Relaxed structures from a DFT study of gaseous Mo(CO)2(PMe3); name: dicarbonyl(trimethylphosphine)molybdenum

They can include metastable forms and fragments. An ion may have rearranged or come apart. Learned potentials proposed many of the starting structures.

The neutral form of Mo(CO)2(PMe3) (5 C, 9 H, 1 Mo, 2 O and 1 P atoms, singlet), relaxed in ωB97X-D3(BJ):
18
pbc="F F F"
Mo 0.688 -2.14 0.748
C 2.327 -1.217 0.722
O 3.315 -0.591 0.675
C 0.875 -2.335 -1.115
O 0.983 -2.393 -2.278
C -0.381 1.099 1.655
P -0.273 -0.098 0.273
C 0.547 0.901 -1.007
C -2.001 -0.118 -0.33
H -0.844 2.047 1.342
H -0.973 0.668 2.477
H 0.634 1.301 2.028
H 0.026 1.857 -1.166
H 1.586 1.094 -0.702
H 0.568 0.333 -1.948
H -2.047 -0.714 -1.254
H -2.654 -0.59 0.42
H -2.376 0.897 -0.539

The cation of Mo(CO)2(PMe3) (5 C, 9 H, 1 Mo, 2 O and 1 P atoms, charge +1, doublet), relaxed in ωB97X-D3(BJ):
18
pbc="F F F"
Mo -0.905 1.328 1.688
C 0.964 1.459 2.173
O 2.086 1.542 2.385
C -0.338 2.721 0.47
O 0.061 3.504 -0.265
C -0.1 -1.932 0.738
P -0.299 -0.277 0.026
C -1.59 -0.437 -1.237
C 1.226 0.033 -0.89
H 0.719 -1.927 1.472
H -1.027 -2.248 1.238
H 0.14 -2.658 -0.054
H -2.546 -0.721 -0.774
H -1.718 0.52 -1.764
H -1.308 -1.209 -1.969
H 1.398 -0.767 -1.626
H 1.158 0.996 -1.416
H 2.078 0.072 -0.196

The anion of Mo(CO)2(PMe3) (5 C, 9 H, 1 Mo, 2 O and 1 P atoms, charge -1, doublet), relaxed in ωB97X-D3(BJ):
18
pbc="F F F"
Mo -0.016 -2.232 0.861
C 1.642 -1.576 1.457
O 2.676 -1.12 1.81
C 0.829 -2.444 -0.805
O 1.355 -2.53 -1.862
C -0.8 1.169 1.435
P -0.356 -0.08 0.159
C 1.023 0.788 -0.673
C -1.703 0.211 -1.061
H -0.964 2.172 1.007
H -1.712 0.839 1.957
H 0.017 1.216 2.172
H 0.75 1.815 -0.968
H 1.884 0.814 0.011
H 1.316 0.211 -1.562
H -1.48 -0.373 -1.967
H -2.651 -0.157 -0.641
H -1.809 1.276 -1.329
